Relaxed structures: Im-3m Nb(110) on R-3c Ni3C(11-23)

10 cells of Nb(110) on 2 of Ni3C(11-23), with [1-12] along [1-100]; the film is strained by +1.6% and −2.4% in the plane and +0.6% along its normal. The learned potential PET-MAD placed the film on the substrate, for up to three pairs of terminations. DFT then relaxed up to 6 Å on each side of the interface, with the rest of the substrate held and the rest of the film rigid, and the same atoms of each slab alone.

The interface (24 C, 50 Nb and 72 Ni atoms), relaxed in r2SCAN+rVV10:
146
Lattice="2.0668 7.6014 0 -10.0078 0 0 0 0 35.84" pbc="T T F"
C -6.382 0.272 7.123
C -1.378 0.272 7.123
Ni -4.733 1.138 7.118
Ni 0.271 1.138 7.118
Ni -4.062 3.972 7.156
Ni 0.942 3.972 7.156
Ni -3.336 6.343 7.191
Ni 1.668 6.343 7.191
Ni -7.182 1.942 7.388
Ni -2.178 1.942 7.388
Ni -6.588 4.559 7.372
Ni -1.584 4.559 7.372
Ni -5.888 7.011 7.407
Ni -0.884 7.011 7.407
C -8.826 2.438 8.075
C -3.822 2.438 8.075
Ni -6.136 0.326 9.045
Ni -1.132 0.326 9.045
Ni -5.43 2.799 9.006
Ni -0.426 2.799 9.006
Ni -4.736 5.374 9.002
Ni 0.268 5.374 9.002
C -6.34 4.42 9.14
C -1.336 4.42 9.14
Ni -8.62 0.974 9.334
Ni -3.616 0.974 9.334
Ni -7.934 3.487 9.386
Ni -2.93 3.487 9.386
Ni -7.208 6.079 9.368
Ni -2.204 6.079 9.368
C -3.823 6.492 10.187
C 1.18 6.492 10.187
Ni -6.776 1.84 10.977
Ni -1.772 1.84 10.977
Ni -6.102 4.397 11.01
Ni -1.098 4.397 11.01
Ni -5.432 6.891 11.034
Ni -0.429 6.891 11.034
C -8.389 0.922 11.165
C -3.385 0.922 11.165
Ni -9.274 2.554 11.325
Ni -4.27 2.554 11.325
Ni -8.606 5.031 11.325
Ni -3.602 5.031 11.325
Ni -9.995 0 11.384
Ni -4.991 0 11.384
C -5.874 2.958 12.166
C -0.87 2.958 12.166
Ni -8.156 0.879 13.02
Ni -3.16 0.852 13.027
Ni -7.488 3.378 13.007
Ni -2.5 3.363 12.984
Ni -6.77 5.924 12.978
Ni -1.786 5.911 12.98
C -8.378 5.006 13.171
C -3.377 4.991 13.21
Ni -5.675 1.51 13.313
Ni -0.664 1.49 13.286
Ni -4.277 6.618 13.337
Ni 0.715 6.619 13.309
Ni -4.99 4.093 13.356
Ni 0.006 4.1 13.357
C -5.88 7.035 14.189
C -0.886 6.972 14.201
Ni -8.825 2.425 14.912
Ni -3.848 2.424 14.919
Ni -8.205 5.022 15.016
Ni -2.511 7.454 15.004
C -0.417 1.466 15.114
Ni -3.165 4.964 15.092
Ni -7.476 7.431 15.053
C -5.444 1.494 15.166
Ni -1.351 3.071 15.214
Ni -1.978 0.451 15.349
Ni -6.303 3.153 15.292
Ni -5.669 5.586 15.349
Ni -7.059 0.589 15.359
Ni -0.678 5.593 15.412
C -7.906 3.544 16.112
C -2.941 3.437 16.161
Ni -0.13 1.517 16.945
Ni 0.524 3.967 16.898
Ni -5.213 1.557 17.029
Ni -4.027 6.695 17.05
Ni -2.663 1.849 17.192
Ni -4.408 4.046 17.189
C -5.475 5.619 17.198
Ni 1 6.496 17.193
Ni -1.702 6.868 17.212
Ni -7.605 2.12 17.272
Ni -1.756 4.064 17.437
Ni -7.091 4.71 17.376
Ni -6.459 7.232 17.374
C -0.519 5.535 17.853
C -3.888 0.891 18.203
C -0.271 0.275 18.309
Nb -5.62 0.345 19.353
Nb -1.015 2.088 19.429
Nb -6.528 3.296 19.424
Nb 0.581 4.292 19.401
Nb -5.108 5.617 19.383
Nb -0.435 7.322 19.39
Nb -8.379 1.177 19.478
Nb -3.776 2.707 19.46
Nb -2.273 5.19 19.492
Nb -7.725 6.353 19.66
Nb -3.19 1.217 21.819
Nb -5.992 1.913 21.774
Nb -8.808 2.723 21.806
Nb -1.597 3.524 21.808
Nb -4.367 4.223 21.82
Nb 0.031 5.759 21.831
Nb -2.771 6.541 21.799
Nb -5.549 7.263 21.833
Nb -0.411 0.457 21.889
Nb -7.146 4.929 21.884
Nb -5.405 0.433 24.13
Nb -8.2 1.193 24.13
Nb -0.988 1.954 24.13
Nb -3.784 2.714 24.13
Nb -6.58 3.474 24.13
Nb 0.633 4.234 24.13
Nb -2.163 4.994 24.13
Nb -4.959 5.754 24.13
Nb -7.754 6.514 24.13
Nb -0.542 7.274 24.13
Nb -0.399 0.433 26.485
Nb -3.194 1.193 26.485
Nb -5.99 1.954 26.485
Nb -8.786 2.714 26.485
Nb -1.574 3.474 26.485
Nb -4.369 4.234 26.485
Nb -7.165 4.994 26.485
Nb 0.047 5.754 26.485
Nb -2.749 6.514 26.485
Nb -5.544 7.274 26.485
Nb -5.402 0.43 28.723
Nb -8.198 1.19 28.723
Nb -0.986 1.95 28.723
Nb -3.781 2.711 28.723
Nb -6.577 3.471 28.723
Nb 0.635 4.231 28.723
Nb -2.161 4.991 28.723
Nb -4.956 5.751 28.723
Nb -7.752 6.511 28.723
Nb -0.54 7.271 28.723

The slab of R-3c Ni3C(11-23) alone (24 C and 72 Ni atoms), relaxed in r2SCAN+rVV10:
96
Lattice="2.0668 7.6014 0 -10.0078 0 0 0 0 24" pbc="T T F"
C -6.382 0.272 6.593
C -1.378 0.272 6.593
Ni -4.733 1.138 6.589
Ni 0.271 1.138 6.589
Ni -4.062 3.972 6.627
Ni 0.942 3.972 6.627
Ni -3.336 6.343 6.661
Ni 1.668 6.343 6.661
Ni -6.588 4.559 6.842
Ni -1.584 4.559 6.842
Ni -7.182 1.942 6.859
Ni -2.178 1.942 6.859
Ni -5.888 7.011 6.877
Ni -0.884 7.011 6.877
C -8.826 2.438 7.545
C -3.822 2.438 7.545
Ni -6.136 0.326 8.515
Ni -1.132 0.326 8.515
Ni -5.43 2.799 8.476
Ni -0.426 2.799 8.476
Ni -4.736 5.374 8.473
Ni 0.268 5.374 8.473
C -6.34 4.42 8.611
C -1.336 4.42 8.611
Ni -8.62 0.974 8.804
Ni -3.616 0.974 8.804
Ni -7.208 6.079 8.839
Ni -2.204 6.079 8.839
Ni -7.934 3.487 8.856
Ni -2.93 3.487 8.856
C -3.823 6.492 9.658
C 1.18 6.492 9.658
Ni -6.776 1.84 10.448
Ni -1.772 1.84 10.448
Ni -6.102 4.397 10.48
Ni -1.098 4.397 10.48
Ni -5.432 6.891 10.505
Ni -0.429 6.891 10.505
C -8.389 0.922 10.636
C -3.385 0.922 10.636
Ni -9.274 2.554 10.796
Ni -4.27 2.554 10.796
Ni -8.606 5.031 10.796
Ni -3.602 5.031 10.796
Ni -9.995 0 10.854
Ni -4.991 0 10.854
C -5.874 2.958 11.637
C -0.87 2.958 11.637
Ni -6.776 5.922 12.436
Ni -1.771 5.934 12.432
Ni -8.184 0.888 12.498
Ni -3.151 0.89 12.485
Ni -2.471 3.347 12.497
Ni -7.487 3.372 12.501
C -8.387 5 12.643
C -3.366 4.987 12.629
Ni -5.669 1.529 12.808
Ni -0.626 1.519 12.811
Ni -4.976 4.061 12.836
Ni 0.004 4.087 12.849
Ni -4.267 6.622 12.776
Ni 0.732 6.637 12.787
C -5.865 7.026 13.635
C -0.87 7.041 13.647
Ni -2.509 7.463 14.426
Ni -3.847 2.404 14.461
Ni -8.816 2.493 14.506
Ni -3.124 4.885 14.45
Ni -8.222 4.997 14.485
Ni -7.449 7.403 14.537
C -5.452 1.516 14.685
C -0.364 1.486 14.669
Ni -7.075 0.631 14.788
Ni -2.018 0.603 14.784
Ni -1.301 3.09 14.839
Ni -6.346 3.164 14.807
Ni -5.568 5.58 14.758
Ni -0.739 5.607 14.819
C -2.936 3.469 15.705
C -7.885 3.697 15.801
Ni -3.695 6.367 16.288
Ni -4.609 3.895 16.443
Ni 0.415 3.992 16.445
Ni 0.892 6.607 16.379
Ni 0.009 1.267 16.478
Ni -5.42 1.203 16.557
Ni -7.626 2.207 16.734
Ni -7.052 5.21 16.68
C -5.236 5.595 16.673
Ni -1.458 7.184 16.742
Ni -2.572 1.994 16.771
Ni -2.081 4.674 16.787
C -0.511 5.53 16.781
C -7.54 7.117 16.925
Ni -5.819 7.358 16.9
C -3.917 1.151 17.476

The strained slab of Im-3m Nb(110) alone (50 Nb atoms), relaxed in r2SCAN+rVV10:
50
Lattice="2.0668 7.6014 0 -10.0078 0 0 0 0 22.4" pbc="T T F"
Nb -5.412 0.408 6.628
Nb -8.207 1.168 6.628
Nb -0.995 1.929 6.628
Nb -3.791 2.689 6.628
Nb -6.587 3.449 6.628
Nb 0.626 4.209 6.628
Nb -2.17 4.969 6.628
Nb -4.966 5.729 6.628
Nb -7.761 6.489 6.628
Nb -0.549 7.25 6.628
Nb -0.408 0.409 8.877
Nb -3.204 1.169 8.877
Nb -5.999 1.929 8.877
Nb -8.795 2.689 8.877
Nb -1.583 3.449 8.877
Nb -4.379 4.209 8.877
Nb -7.174 4.969 8.877
Nb 0.038 5.729 8.877
Nb -2.758 6.49 8.877
Nb -5.553 7.25 8.877
Nb -5.412 0.409 11.198
Nb -8.208 1.17 11.198
Nb -0.995 1.93 11.198
Nb -3.791 2.69 11.198
Nb -6.587 3.45 11.198
Nb 0.625 4.21 11.198
Nb -2.17 4.97 11.198
Nb -4.966 5.731 11.198
Nb -7.762 6.491 11.198
Nb -0.549 7.251 11.198
Nb -0.406 0.409 13.552
Nb -3.202 1.169 13.552
Nb -5.997 1.93 13.552
Nb -8.793 2.69 13.552
Nb -1.581 3.45 13.552
Nb -4.377 4.21 13.552
Nb -7.172 4.97 13.552
Nb 0.04 5.73 13.552
Nb -2.756 6.49 13.552
Nb -5.551 7.251 13.552
Nb -5.41 0.406 15.791
Nb -8.205 1.167 15.791
Nb -0.993 1.927 15.791
Nb -3.789 2.687 15.791
Nb -6.584 3.447 15.791
Nb 0.628 4.207 15.791
Nb -2.168 4.967 15.791
Nb -4.964 5.727 15.791
Nb -7.759 6.488 15.791
Nb -0.547 7.248 15.791

The interface (24 C, 50 Nb and 72 Ni atoms), relaxed in r2SCAN+rVV10:
146
Lattice="2.0668 7.6014 0 -10.0078 0 0 0 0 35.84" pbc="T T F"
C -6.852 5.929 6.825
C -1.848 5.929 6.825
C -6.351 0.364 7.548
C -1.347 0.364 7.548
Ni -4.707 1.16 7.53
Ni 0.296 1.16 7.53
Ni -3.403 6.336 7.532
Ni 1.601 6.336 7.532
Ni -4.089 3.913 7.565
Ni 0.915 3.913 7.565
Ni -6.549 4.455 7.748
Ni -1.546 4.455 7.748
Ni -7.184 1.972 7.826
Ni -2.18 1.972 7.826
Ni -5.871 7.035 7.795
Ni -0.867 7.035 7.795
C -8.831 2.433 8.545
C -3.827 2.433 8.545
Ni -4.739 5.372 9.438
Ni 0.264 5.372 9.438
Ni -6.134 0.318 9.461
Ni -1.13 0.318 9.461
Ni -5.432 2.805 9.464
Ni -0.428 2.805 9.464
C -6.334 4.426 9.616
C -1.33 4.426 9.616
Ni -8.619 0.978 9.78
Ni -3.615 0.978 9.78
Ni -7.931 3.504 9.822
Ni -2.927 3.504 9.822
Ni -7.212 6.071 9.798
Ni -2.208 6.071 9.798
C -3.825 6.49 10.619
C 1.179 6.49 10.619
Ni -6.774 1.839 11.422
Ni -1.77 1.839 11.422
Ni -6.1 4.408 11.467
Ni -1.097 4.408 11.467
Ni -5.432 6.893 11.471
Ni -0.428 6.893 11.471
C -8.388 0.922 11.614
C -3.384 0.922 11.614
Ni -9.998 0.001 11.817
Ni -4.994 0.001 11.817
Ni -9.273 2.555 11.77
Ni -4.269 2.555 11.77
Ni -8.606 5.035 11.767
Ni -3.602 5.035 11.767
C -5.874 2.958 12.611
C -0.87 2.958 12.611
Ni -7.488 3.367 13.439
Ni -6.774 5.92 13.432
Ni -1.779 5.932 13.415
Ni -8.149 0.848 13.467
Ni -3.17 0.9 13.464
Ni -2.485 3.383 13.461
C -8.369 5 13.634
C -3.385 5.01 13.614
Ni -0.675 1.517 13.75
Ni -5.658 1.515 13.794
Ni -4.997 4.094 13.816
Ni 0.021 4.1 13.78
Ni -4.285 6.631 13.771
Ni 0.732 6.627 13.751
C -0.885 7.052 14.597
C -5.881 6.973 14.671
Ni -8.836 2.418 15.331
Ni -3.816 2.399 15.417
Ni -7.517 7.475 15.41
Ni -8.17 4.959 15.501
Ni -3.24 5.015 15.464
Ni -2.472 7.439 15.514
C -0.434 1.528 15.6
C -5.412 1.469 15.687
Ni -6.343 3.061 15.694
Ni -1.294 3.204 15.703
Ni -0.621 5.617 15.739
Ni -7.021 0.515 15.803
Ni -2.013 0.572 15.754
Ni -5.707 5.566 15.885
C -7.976 3.442 16.585
C -2.876 3.59 16.593
Ni -0.155 1.683 17.447
Ni -4.475 3.818 17.431
Ni -4.036 6.503 17.549
Ni 1.176 6.708 17.498
Ni -5.248 1.28 17.58
Ni -2.546 2.098 17.609
Ni 0.561 4.13 17.59
C -0.4 5.739 17.574
Ni -6.555 7.192 17.596
Ni -7.767 1.919 17.689
Ni -2.11 4.968 17.703
Ni -1.27 7.378 17.735
Ni -6.819 4.187 17.811
C -5.604 5.65 18.047
Nb -0.56 0.66 19.665
Nb -7.571 0.079 19.752
Nb -3.385 1.492 19.834
Nb -6.072 2.402 19.758
Nb -8.859 2.964 19.814
Nb -1.623 3.593 19.765
Nb -4.482 4.695 19.761
Nb -7.323 5.508 19.779
Nb -0.146 5.964 19.766
Nb -2.805 6.862 19.792
Nb -5.503 0.797 22.131
Nb -8.287 1.534 22.106
Nb -1.082 2.233 22.088
Nb -3.893 3.063 22.114
Nb -6.69 3.851 22.085
Nb 0.549 4.539 22.114
Nb -2.24 5.291 22.116
Nb -5.043 6.12 22.097
Nb -7.841 6.867 22.093
Nb -0.639 7.582 22.13
Nb -7.706 0.011 24.408
Nb -0.494 0.771 24.408
Nb -3.29 1.531 24.408
Nb -6.086 2.291 24.408
Nb -8.881 3.051 24.408
Nb -1.669 3.811 24.408
Nb -4.465 4.571 24.408
Nb -7.261 5.332 24.408
Nb -0.048 6.092 24.408
Nb -2.844 6.852 24.408
Nb -2.701 0.01 26.763
Nb -5.496 0.771 26.763
Nb -8.292 1.531 26.763
Nb -1.08 2.291 26.763
Nb -3.875 3.051 26.763
Nb -6.671 3.811 26.763
Nb 0.541 4.571 26.763
Nb -2.255 5.331 26.763
Nb -5.05 6.092 26.763
Nb -7.846 6.852 26.763
Nb -7.704 0.008 29.001
Nb -0.492 0.768 29.001
Nb -3.288 1.528 29.001
Nb -6.083 2.288 29.001
Nb -8.879 3.048 29.001
Nb -1.667 3.808 29.001
Nb -4.462 4.568 29.001
Nb -7.258 5.329 29.001
Nb -0.046 6.089 29.001
Nb -2.842 6.849 29.001

The slab of R-3c Ni3C(11-23) alone (24 C and 72 Ni atoms), relaxed in r2SCAN+rVV10:
96
Lattice="2.0668 7.6014 0 -10.0078 0 0 0 0 24" pbc="T T F"
C -6.852 5.929 6.579
C -1.848 5.929 6.579
C -6.351 0.364 7.302
C -1.347 0.364 7.302
Ni -4.707 1.16 7.284
Ni 0.296 1.16 7.284
Ni -4.089 3.913 7.319
Ni 0.915 3.913 7.319
Ni -3.403 6.336 7.285
Ni 1.601 6.336 7.285
Ni -6.549 4.455 7.502
Ni -1.546 4.455 7.502
Ni -5.871 7.035 7.549
Ni -0.867 7.035 7.549
Ni -7.184 1.972 7.58
Ni -2.18 1.972 7.58
C -8.831 2.433 8.299
C -3.827 2.433 8.299
Ni -6.134 0.318 9.215
Ni -1.13 0.318 9.215
Ni -5.432 2.805 9.218
Ni -0.428 2.805 9.218
Ni -4.739 5.372 9.192
Ni 0.264 5.372 9.192
C -6.334 4.426 9.37
C -1.33 4.426 9.37
Ni -8.619 0.978 9.534
Ni -3.615 0.978 9.534
Ni -7.931 3.504 9.576
Ni -2.927 3.504 9.576
Ni -7.212 6.071 9.552
Ni -2.208 6.071 9.552
C -3.825 6.49 10.373
C 1.179 6.49 10.373
Ni -6.774 1.839 11.176
Ni -1.77 1.839 11.176
Ni -6.1 4.408 11.221
Ni -1.097 4.408 11.221
Ni -5.432 6.893 11.225
Ni -0.428 6.893 11.225
C -8.388 0.922 11.368
C -3.384 0.922 11.368
Ni -9.273 2.555 11.524
Ni -4.269 2.555 11.524
Ni -8.606 5.035 11.521
Ni -3.602 5.035 11.521
Ni -9.998 0.001 11.571
Ni -4.994 0.001 11.571
C -5.874 2.958 12.365
C -0.87 2.958 12.365
Ni -6.776 5.926 13.139
Ni -1.772 5.926 13.139
Ni -8.174 0.892 13.223
Ni -3.17 0.892 13.223
Ni -7.482 3.364 13.218
Ni -2.478 3.364 13.218
C -8.375 4.995 13.376
C -3.371 4.995 13.376
Ni -5.672 1.522 13.534
Ni -0.668 1.522 13.534
Ni -4.267 6.626 13.497
Ni 0.737 6.626 13.497
Ni -4.982 4.072 13.57
Ni 0.022 4.072 13.57
C -5.877 7.022 14.348
C -0.873 7.022 14.348
Ni -8.829 2.437 15.171
Ni -3.825 2.437 15.171
Ni -8.16 4.932 15.211
Ni -3.156 4.932 15.211
Ni -7.488 7.433 15.194
Ni -2.484 7.433 15.194
C -5.421 1.493 15.398
C -0.417 1.494 15.398
Ni -7.027 0.534 15.533
Ni -2.023 0.534 15.533
Ni -6.33 3.118 15.535
Ni -1.327 3.118 15.534
Ni -5.643 5.596 15.495
Ni -0.639 5.595 15.495
C -7.927 3.477 16.499
C -2.923 3.477 16.499
Ni -4.58 3.982 17.14
Ni 0.424 3.982 17.14
Ni -5.18 1.345 17.162
Ni -0.176 1.345 17.162
Ni -3.786 6.508 17.155
Ni 1.218 6.508 17.155
Ni -7.691 1.929 17.382
Ni -2.687 1.929 17.382
Ni -7.018 4.8 17.408
Ni -2.014 4.8 17.408
C -5.351 5.654 17.434
C -0.347 5.654 17.434
Ni -6.346 7.17 17.372
Ni -1.342 7.17 17.372
